Relaxed structures: F-43m BAs(110) on Fm-3m PbSe(100)

6 cells of BAs(110) on 5 of PbSe(100), with [1-10] along [01-3]; the film is strained by +1.6% and −4.2% in the plane and +0.0% along its normal. The learned potential PET-MAD placed the film on the substrate, for up to three pairs of terminations. DFT then relaxed up to 6 Å on each side of the interface, with the rest of the substrate held and the rest of the film rigid, and the same atoms of each slab alone.

The interface (84 As, 84 B, 40 Pb and 40 Se atoms), relaxed in r2SCAN+rVV10:
248
Lattice="4.3452 8.6904 0 -8.6904 4.3452 0 0 0 60.48" pbc="T T F"
Pb -2.178 2.171 6.91
Se -4.348 4.338 6.889
Se -0.002 4.338 6.889
Pb -6.523 6.516 6.91
Pb -2.178 6.516 6.91
Pb 2.167 6.516 6.91
Se -4.348 8.683 6.889
Se -0.003 8.683 6.889
Pb -2.178 10.861 6.91
Se -4.348 13.028 6.889
Se -2.177 2.169 9.795
Pb -4.349 4.345 9.787
Pb -0.003 4.345 9.787
Se -6.522 6.514 9.795
Se -2.177 6.514 9.795
Se 2.168 6.514 9.795
Pb -4.349 8.69 9.787
Pb -0.003 8.69 9.787
Pb 4.342 8.69 9.787
Se -2.177 10.859 9.795
Se 0 0 12.996
Pb -2.173 2.173 12.996
Se -4.345 4.345 12.996
Se 0 4.345 12.996
Pb -6.518 6.518 12.996
Pb -2.173 6.518 12.996
Pb 2.173 6.518 12.996
Se -4.345 8.69 12.996
Se 0 8.69 12.996
Pb -2.173 10.863 12.996
Pb 0 0 16.069
Se -2.173 2.173 16.069
Pb -4.345 4.345 16.069
Pb 0 4.345 16.069
Se -6.518 6.518 16.069
Se -2.173 6.518 16.069
Se 2.173 6.518 16.069
Pb -4.345 8.69 16.069
Pb 0 8.69 16.069
Se -2.173 10.863 16.069
Se 0 0 19.141
Pb -2.173 2.173 19.141
Se -4.345 4.345 19.141
Se 0 4.345 19.141
Pb -6.518 6.518 19.141
Pb -2.173 6.518 19.141
Pb 2.173 6.518 19.141
Se -4.345 8.69 19.141
Se 0 8.69 19.141
Pb -2.173 10.863 19.141
Pb 0 0 22.214
Se -2.173 2.173 22.214
Pb -4.345 4.345 22.214
Pb 0 4.345 22.214
Se -6.518 6.518 22.214
Se -2.173 6.518 22.214
Se 2.173 6.518 22.214
Pb -4.345 8.69 22.214
Pb 0 8.69 22.214
Se -2.173 10.863 22.214
Pb -2.143 2.237 25.141
Se 0.01 4.322 25.248
Se -4.348 4.355 25.239
Pb -2.205 6.483 25.244
Pb -6.502 6.576 25.176
Se -0.018 0.041 25.285
Pb 2.216 6.39 25.318
Se -4.323 8.664 25.29
Se 0.039 8.736 25.307
Pb -2.192 10.855 25.375
Se -1.959 6.304 28.135
Se 2.249 6.437 28.173
Pb 0.152 8.354 28.187
Se -2.18 11.008 28.303
Pb -4.448 12.767 28.327
Pb -4.26 4.084 28.598
Pb -3.491 8.319 29.41
Se -5.651 6.526 29.502
Se -2.327 1.74 29.56
Pb -0.376 4.049 29.554
B -3.207 1.91 31.421
As 2.135 4.604 31.414
As 3.623 7.512 31.357
As -0.709 9.692 31.353
As 0.697 1.759 31.456
As -3.585 3.903 31.462
As -2.151 6.782 31.51
B -6.15 6.941 31.47
B -1.798 4.8 31.576
B -4.872 9.927 31.8
B -7.787 4.178 31.857
B -0.508 7.814 31.897
As -2.136 1.35 33.118
As -5.034 6.413 33.128
B -1.737 10.195 33.14
B -0.322 2.241 33.198
As -6.427 3.506 33.155
As -0.67 4.24 33.179
B -4.635 4.437 33.159
B 1.156 5.118 33.196
As 0.824 7.111 33.187
B -3.221 7.305 33.224
B 2.603 8.056 33.162
As -3.552 9.292 33.177
B -3.192 1.876 34.831
As -3.568 3.878 34.843
B -6.089 6.943 34.842
As 3.676 7.507 34.844
As -0.674 9.675 34.843
As 0.77 1.706 34.857
B -7.535 4.054 34.86
As 2.229 4.593 34.861
B -1.75 4.778 34.867
As -2.122 6.769 34.869
B -0.299 7.677 34.869
B -4.648 9.854 34.869
As -2.119 1.343 36.541
B -0.291 2.239 36.541
As -6.464 3.516 36.541
As -0.67 4.24 36.541
B -4.636 4.411 36.541
B 1.158 5.135 36.541
As -5.016 6.412 36.541
As 0.778 7.137 36.541
B -3.187 7.308 36.541
B 2.606 8.032 36.541
As -3.567 9.309 36.541
B -1.739 10.205 36.541
As 0.778 1.705 38.231
B -3.187 1.876 38.232
As -3.567 3.878 38.231
B -7.533 4.049 38.232
As 2.227 4.602 38.231
B -1.739 4.773 38.232
As -2.119 6.775 38.231
B -6.084 6.946 38.232
As 3.675 7.499 38.231
B -0.291 7.67 38.232
As -0.67 9.671 38.231
B -4.636 9.843 38.232
As -2.119 1.343 39.921
B -0.291 2.239 39.922
As -6.464 3.516 39.921
As -0.67 4.24 39.921
B -4.636 4.411 39.922
B 1.158 5.135 39.922
As -5.016 6.412 39.921
As 0.778 7.137 39.921
B -3.187 7.308 39.922
B 2.606 8.032 39.922
As -3.567 9.309 39.921
B -1.739 10.205 39.922
As 0.778 1.705 41.611
B -3.187 1.876 41.611
As -3.567 3.878 41.611
B -7.533 4.049 41.611
As 2.227 4.602 41.611
B -1.739 4.773 41.611
As -2.119 6.775 41.611
B -6.084 6.946 41.611
As 3.675 7.499 41.611
B -0.291 7.67 41.611
As -0.67 9.671 41.611
B -4.636 9.843 41.611
As -2.119 1.343 43.301
B -0.291 2.239 43.301
As -6.464 3.516 43.301
As -0.67 4.24 43.301
B -4.636 4.411 43.301
B 1.158 5.135 43.301
As -5.016 6.412 43.301
As 0.778 7.137 43.301
B -3.187 7.308 43.301
B 2.606 8.032 43.301
As -3.567 9.309 43.301
B -1.739 10.205 43.301
As 0.778 1.705 44.991
B -3.187 1.876 44.992
As -3.567 3.878 44.991
B -7.533 4.049 44.992
As 2.227 4.602 44.991
B -1.739 4.773 44.992
As -2.119 6.775 44.991
B -6.084 6.946 44.992
As 3.675 7.499 44.991
B -0.291 7.67 44.992
As -0.67 9.671 44.991
B -4.636 9.843 44.992
As -2.119 1.343 46.681
B -0.291 2.239 46.681
As -6.464 3.516 46.681
As -0.67 4.24 46.681
B -4.636 4.411 46.681
B 1.158 5.135 46.681
As -5.016 6.412 46.681
As 0.778 7.137 46.681
B -3.187 7.308 46.681
B 2.606 8.032 46.681
As -3.567 9.309 46.681
B -1.739 10.205 46.681
As 0.778 1.705 48.371
B -3.187 1.876 48.371
As -3.567 3.878 48.371
B -7.533 4.049 48.371
As 2.227 4.602 48.371
B -1.739 4.773 48.371
As -2.119 6.775 48.371
B -6.084 6.946 48.371
As 3.675 7.499 48.371
B -0.291 7.67 48.371
As -0.67 9.671 48.371
B -4.636 9.843 48.371
B -0.293 2.242 50.043
B -4.638 4.415 50.043
B 1.155 5.139 50.043
B -3.19 7.312 50.043
B 2.604 8.036 50.043
B -1.742 10.209 50.043
As -2.122 1.348 50.059
As -6.467 3.521 50.059
As -0.674 4.245 50.059
As -5.019 6.418 50.059
As 0.775 7.142 50.059
As -3.57 9.315 50.059
As 0.799 1.7 51.746
As -3.546 3.872 51.746
As 2.247 4.596 51.746
As -2.098 6.769 51.746
As 3.696 7.493 51.746
As -0.649 9.666 51.746
B -3.189 1.882 51.759
B -7.534 4.054 51.759
B -1.741 4.779 51.759
B -6.086 6.951 51.759
B -0.292 7.675 51.759
B -4.637 9.848 51.759
B -0.546 2.367 53.044
B -4.891 4.54 53.044
B 0.902 5.264 53.044
B -3.443 7.437 53.044
B 2.351 8.161 53.044
B -1.994 10.334 53.044
As -2.192 1.382 53.595
As -6.537 3.554 53.595
As -0.744 4.279 53.595
As -5.089 6.451 53.595
As 0.705 7.175 53.595
As -3.641 9.348 53.595

The strained slab of F-43m BAs(110) alone (84 As and 84 B atoms), relaxed in r2SCAN+rVV10:
168
Lattice="4.3452 8.6904 0 -8.6904 4.3452 0 0 0 35.84" pbc="T T F"
As 0.707 1.747 6.776
As -3.638 3.919 6.776
As 2.155 4.644 6.776
As -2.189 6.817 6.776
As 3.604 7.541 6.776
As -0.742 9.713 6.776
B -3.443 2.011 7.326
B -7.788 4.184 7.326
B -1.994 4.908 7.326
B -6.339 7.081 7.326
B -0.545 7.805 7.326
B -4.891 9.978 7.326
As -2.09 1.336 8.628
B -0.284 2.243 8.62
As -6.435 3.508 8.627
As -0.642 4.232 8.627
B -4.63 4.416 8.621
B 1.164 5.14 8.62
As -4.987 6.405 8.628
As 0.807 7.129 8.628
B -3.181 7.313 8.621
B 2.612 8.037 8.62
As -3.538 9.301 8.627
B -1.733 10.21 8.62
As 0.784 1.708 10.309
B -3.186 1.882 10.33
As -3.561 3.88 10.309
B -7.531 4.055 10.33
As 2.233 4.605 10.309
B -1.738 4.779 10.33
As -2.112 6.777 10.309
B -6.083 6.952 10.33
As 3.681 7.501 10.309
B -0.289 7.676 10.33
As -0.664 9.674 10.309
B -4.634 9.849 10.33
As -2.109 1.344 12.006
B -0.281 2.239 12.006
As -6.454 3.516 12.006
As -0.661 4.24 12.006
B -4.626 4.412 12.006
B 1.167 5.136 12.006
As -5.006 6.413 12.006
As 0.788 7.137 12.006
B -3.178 7.309 12.006
B 2.616 8.033 12.006
As -3.558 9.31 12.006
B -1.73 10.206 12.006
As 0.788 1.706 13.696
B -3.178 1.877 13.696
As -3.558 3.878 13.696
B -7.523 4.05 13.696
As 2.236 4.603 13.696
B -1.73 4.774 13.696
As -2.109 6.775 13.696
B -6.075 6.947 13.696
As 3.684 7.499 13.696
B -0.281 7.671 13.696
As -0.661 9.672 13.696
B -4.626 9.843 13.696
As -2.109 1.344 15.386
B -0.281 2.239 15.386
As -6.454 3.516 15.386
As -0.661 4.24 15.386
B -4.626 4.412 15.386
B 1.167 5.136 15.386
As -5.006 6.413 15.386
As 0.788 7.137 15.386
B -3.178 7.309 15.386
B 2.616 8.033 15.386
As -3.558 9.31 15.386
B -1.73 10.206 15.386
As 0.788 1.706 17.076
B -3.178 1.877 17.076
As -3.558 3.878 17.076
B -7.523 4.05 17.076
As 2.236 4.603 17.076
B -1.73 4.774 17.076
As -2.109 6.775 17.076
B -6.075 6.947 17.076
As 3.684 7.499 17.076
B -0.281 7.671 17.076
As -0.661 9.672 17.076
B -4.626 9.843 17.076
As -2.109 1.344 18.766
B -0.281 2.239 18.766
As -6.454 3.516 18.766
As -0.661 4.24 18.766
B -4.626 4.412 18.766
B 1.167 5.136 18.766
As -5.006 6.413 18.766
As 0.788 7.137 18.766
B -3.178 7.309 18.766
B 2.616 8.033 18.766
As -3.558 9.31 18.766
B -1.73 10.206 18.766
As 0.788 1.706 20.456
B -3.178 1.877 20.456
As -3.558 3.878 20.456
B -7.523 4.05 20.456
As 2.236 4.603 20.456
B -1.73 4.774 20.456
As -2.109 6.775 20.456
B -6.075 6.947 20.456
As 3.684 7.499 20.456
B -0.281 7.671 20.456
As -0.661 9.672 20.456
B -4.626 9.843 20.456
As -2.109 1.344 22.146
B -0.281 2.239 22.146
As -6.454 3.516 22.146
As -0.661 4.24 22.146
B -4.626 4.412 22.146
B 1.167 5.136 22.146
As -5.006 6.413 22.146
As 0.788 7.137 22.146
B -3.178 7.309 22.146
B 2.616 8.033 22.146
As -3.558 9.31 22.146
B -1.73 10.206 22.146
As 0.788 1.706 23.836
B -3.178 1.877 23.836
As -3.558 3.878 23.836
B -7.523 4.05 23.836
As 2.236 4.603 23.836
B -1.73 4.774 23.836
As -2.109 6.775 23.836
B -6.075 6.947 23.836
As 3.684 7.499 23.836
B -0.281 7.671 23.836
As -0.661 9.672 23.836
B -4.626 9.843 23.836
As -2.112 1.349 25.524
B -0.284 2.243 25.508
As -6.458 3.522 25.524
As -0.664 4.246 25.524
B -4.629 4.416 25.508
B 1.165 5.14 25.508
As -5.009 6.418 25.524
As 0.784 7.143 25.524
B -3.18 7.312 25.508
B 2.613 8.037 25.508
As -3.561 9.315 25.524
B -1.732 10.209 25.508
As 0.809 1.7 27.21
B -3.18 1.883 27.224
As -3.537 3.873 27.21
B -7.525 4.055 27.224
As 2.257 4.597 27.21
B -1.731 4.779 27.224
As -2.088 6.77 27.21
B -6.076 6.952 27.224
As 3.705 7.494 27.21
B -0.283 7.676 27.224
As -0.64 9.666 27.21
B -4.628 9.849 27.224
B -0.536 2.368 28.509
B -4.882 4.541 28.509
B 0.912 5.265 28.509
B -3.433 7.437 28.509
B 2.36 8.162 28.509
B -1.985 10.334 28.509
As -2.183 1.382 29.059
As -6.528 3.555 29.059
As -0.734 4.279 29.059
As -5.08 6.452 29.059
As 0.714 7.176 29.059
As -3.631 9.349 29.059
